Relaxed structures from a DFT study of the reaction O-H* + Hf(OEt)4 → O-Hf(OEt)3* + EtOH (first ligand exchange) on α-cristobalite SiO2(101) with 4.9 single silanols per nm²

They can include metastable forms and reference structures, such as a clean host or a free molecule. Learned potentials proposed many of the starting structures, and made any amorphous part.

A slab (C6H30HfO67Si32), relaxed in r2SCAN+rVV10 with the first 40 atoms held:
136
Lattice="12.8567 0 0 -2.0524 12.6918 0 0 0 27.5" pbc="T T F"
H 7.08 2.814 6
H 3.353 5.987 6
H -0.375 9.16 6
H 8.755 12.333 6
H 1.73 0.184 6.474
H 10.859 3.357 6.474
H 7.132 6.53 6.474
H 3.405 9.703 6.474
O 5.86 1.102 7.332
O 2.133 4.275 7.332
O 11.262 7.448 7.332
O 7.535 10.621 7.332
Si 6.589 2.542 7.355
Si 2.862 5.715 7.355
Si -0.866 8.888 7.355
Si 8.264 12.061 7.355
Si 2.254 0.294 7.843
O 9.266 0.518 7.774
Si 11.383 3.467 7.843
O 5.539 3.691 7.774
Si 7.656 6.64 7.843
O 1.812 6.864 7.774
Si 3.929 9.813 7.843
O 10.942 10.037 7.774
O 0 2.816 7.898
O 9.129 5.989 7.898
O 5.402 9.162 7.898
O 1.675 12.335 7.898
Si 5.232 0.017 8.345
O 2.383 1.84 8.29
Si 1.505 3.19 8.345
O 11.512 5.013 8.29
Si 10.634 6.363 8.345
O 7.785 8.186 8.29
Si 6.907 9.536 8.345
O 4.058 11.358 8.29
O 7.806 2.577 8.414
O 4.078 5.75 8.414
O 0.351 8.923 8.414
O 9.48 12.096 8.414
Si 9.107 1.719 8.853
O 10.407 2.677 8.865
Si 5.379 4.892 8.852
O 6.679 5.85 8.863
Si 1.651 8.062 8.851
O 2.951 9.021 8.863
Si 10.78 11.237 8.853
O -0.776 12.195 8.863
O 5.222 0.686 9.813
O 1.523 3.837 9.821
O 10.655 7.005 9.824
O 6.909 10.183 9.826
O 1.469 7.453 10.335
O 10.586 10.657 10.348
O 8.938 1.142 10.356
O 5.204 4.312 10.35
O 1.725 11.733 11.239
Si 4.55 0.461 11.261
O 0.065 2.19 11.253
Si 0.85 3.608 11.263
O 9.184 5.367 11.254
Si 9.981 6.777 11.266
O 5.461 8.54 11.265
Si 6.257 9.947 11.279
O 3.554 1.673 11.635
O -0.169 4.821 11.585
O 8.973 7.995 11.593
O 5.243 11.153 11.647
Si 9.417 1.372 11.887
Si 5.673 4.544 11.884
Si 1.941 7.699 11.865
Si 11.086 10.871 11.876
O 3.407 7.083 12.145
O -0.305 10.248 12.106
O 10.881 0.763 12.171
O 9.523 2.94 12.245
O 7.138 3.925 12.161
O 5.804 6.114 12.23
O 2.07 9.271 12.174
O -1.653 12.441 12.233
O 5.756 0.499 12.346
Si 12.438 1.13 12.387
O 2 3.644 12.395
Si 8.685 4.312 12.384
O 11.136 6.795 12.4
Si 4.951 7.476 12.384
O 7.428 9.975 12.395
Si 1.245 10.65 12.36
Si -0.389 5.939 12.739
Si 8.753 9.114 12.745
Si 5.008 12.331 12.723
O 8.352 0.598 12.837
Si 3.328 2.802 12.788
O 4.613 3.791 12.841
O 0.879 6.939 12.826
O 10.027 10.104 12.836
O 1.553 11.261 13.8
O -0.161 1.782 13.858
O 8.923 4.97 13.858
O 5.166 8.121 13.862
H 0.754 1.766 14.173
O 2.992 2.162 14.228
H 9.837 4.947 14.174
O -0.732 5.218 14.16
H 6.076 8.131 14.188
O 8.405 8.393 14.165
O 4.606 11.702 14.19
H 8.805 7.535 14.339
H 6.33 2.111 14.382
H -0.296 4.382 14.354
H 4.972 10.869 14.52
H 3.727 1.754 14.762
H -1.139 11.883 15.048
H 2.718 8.054 15.128
C 6.131 1.864 15.432
H -0.84 10.178 15.399
Hf 2.511 11.744 15.448
O 5.012 0.987 15.494
H 7.016 1.349 15.821
H 4.992 3.653 15.814
C -1.184 11.121 15.829
H 6.724 3.803 16.135
H 1.436 8.766 16.131
H 10.631 11.001 16.133
C 5.865 3.133 16.213
C 2.404 8.257 16.154
O 3.65 10.333 16.177
O 1.019 11.693 16.63
H 2.272 7.302 16.667
H 4.398 8.576 16.897
C 3.442 9.11 16.856
C -0.321 11.52 17.011
H 5.686 2.911 17.266
H -0.684 12.458 17.447
H -0.368 10.755 17.795
H 3.133 9.317 17.888

A slab (C6H30HfO67Si32), relaxed in r2SCAN+rVV10 with the first 40 atoms held:
136
Lattice="12.8567 0 0 -2.0524 12.6918 0 0 0 27.5" pbc="T T F"
H 7.08 2.814 6
H 3.353 5.987 6
H -0.375 9.16 6
H 8.755 12.333 6
H 1.73 0.184 6.474
H 10.859 3.357 6.474
H 7.132 6.53 6.474
H 3.405 9.703 6.474
O 5.86 1.102 7.332
O 2.133 4.275 7.332
O 11.262 7.448 7.332
O 7.535 10.621 7.332
Si 6.589 2.542 7.355
Si 2.862 5.715 7.355
Si -0.866 8.888 7.355
Si 8.264 12.061 7.355
Si 2.254 0.295 7.843
O 9.267 0.518 7.773
Si 11.383 3.467 7.843
O 5.539 3.691 7.773
Si 7.656 6.64 7.843
O 1.812 6.864 7.773
Si 3.929 9.813 7.843
O 10.941 10.037 7.773
O 0 2.816 7.898
O 9.129 5.989 7.898
O 5.402 9.162 7.898
O 1.675 12.335 7.898
Si 5.232 0.017 8.345
O 2.383 1.84 8.29
Si 1.505 3.19 8.345
O 11.512 5.013 8.29
Si 10.634 6.363 8.345
O 7.785 8.186 8.29
Si 6.907 9.536 8.345
O 4.058 11.358 8.29
O 7.806 2.577 8.414
O 4.078 5.75 8.414
O 0.351 8.923 8.414
O 9.481 12.096 8.414
Si 1.65 8.062 8.85
Si 9.107 1.72 8.852
O 10.406 2.677 8.864
Si 5.379 4.892 8.851
O 6.679 5.85 8.863
O 2.951 9.021 8.863
Si 10.782 11.237 8.854
O -0.776 12.196 8.863
O 5.215 0.681 9.816
O 1.519 3.843 9.816
O 10.652 7.006 9.824
O 6.912 10.187 9.825
O 5.206 4.307 10.347
O 1.464 7.448 10.331
O 8.938 1.141 10.356
O 10.602 10.658 10.351
Si 4.546 0.47 11.268
O 0.061 2.199 11.251
Si 0.841 3.619 11.257
O 9.176 5.378 11.258
Si 9.976 6.786 11.266
O 5.453 8.551 11.256
Si 6.253 9.955 11.275
O 1.718 11.745 11.269
O 3.554 1.688 11.636
O -0.182 4.83 11.574
O 8.972 8.007 11.59
O 5.243 11.166 11.637
Si 9.418 1.377 11.886
Si 5.672 4.549 11.88
Si 1.94 7.698 11.86
Si 11.092 10.879 11.883
O 3.406 7.08 12.131
O -0.303 10.261 12.143
O 10.88 0.77 12.175
O 9.521 2.947 12.238
O 7.135 3.928 12.167
O 5.808 6.123 12.21
O 2.068 9.27 12.161
O -1.652 12.452 12.23
O 5.756 0.51 12.35
Si 12.437 1.139 12.387
O 1.994 3.666 12.384
Si 8.682 4.318 12.386
O 11.132 6.806 12.399
Si 4.948 7.479 12.371
O 7.421 9.982 12.395
Si 1.254 10.65 12.386
Si -0.395 5.945 12.732
Si 8.749 9.125 12.743
Si 5.007 12.34 12.717
O 8.353 0.604 12.84
Si 3.319 2.823 12.783
O 4.606 3.809 12.84
O 0.877 6.939 12.822
O 10.021 10.118 12.836
O 1.595 11.229 13.831
O -0.159 1.794 13.856
O 8.926 4.968 13.862
O 5.163 8.118 13.851
H 0.76 1.788 14.165
O 2.967 2.189 14.222
H 9.844 4.95 14.168
O -0.742 5.219 14.15
H 6.073 8.133 14.177
O 8.401 8.405 14.164
O 4.602 11.703 14.184
H -0.296 4.388 14.347
H 8.811 7.553 14.346
H 6.516 2.042 14.473
H 5.045 10.928 14.553
H 3.705 1.775 14.747
H -1.078 11.971 14.977
O 4.999 1.046 15.448
C 6.069 1.979 15.472
H -0.918 10.303 15.537
Hf 2.538 11.801 15.471
H 5.65 2.967 15.696
C -1.196 11.314 15.841
H 10.608 11.312 16.129
H 7.545 0.626 16.273
H 4.744 8.056 16.419
O 3.716 10.533 16.366
C 7.115 1.604 16.499
H 7.922 2.339 16.5
O 1.031 11.796 16.634
C -0.327 11.787 16.991
H 1.436 0.109 17.295
C 4.839 8.638 17.337
H 5.797 9.161 17.321
H 6.677 1.57 17.499
H 2.739 9.095 17.472
C 3.699 9.626 17.452
H -0.457 11.136 17.863
H 4.838 7.953 18.187
H 3.777 10.191 18.389
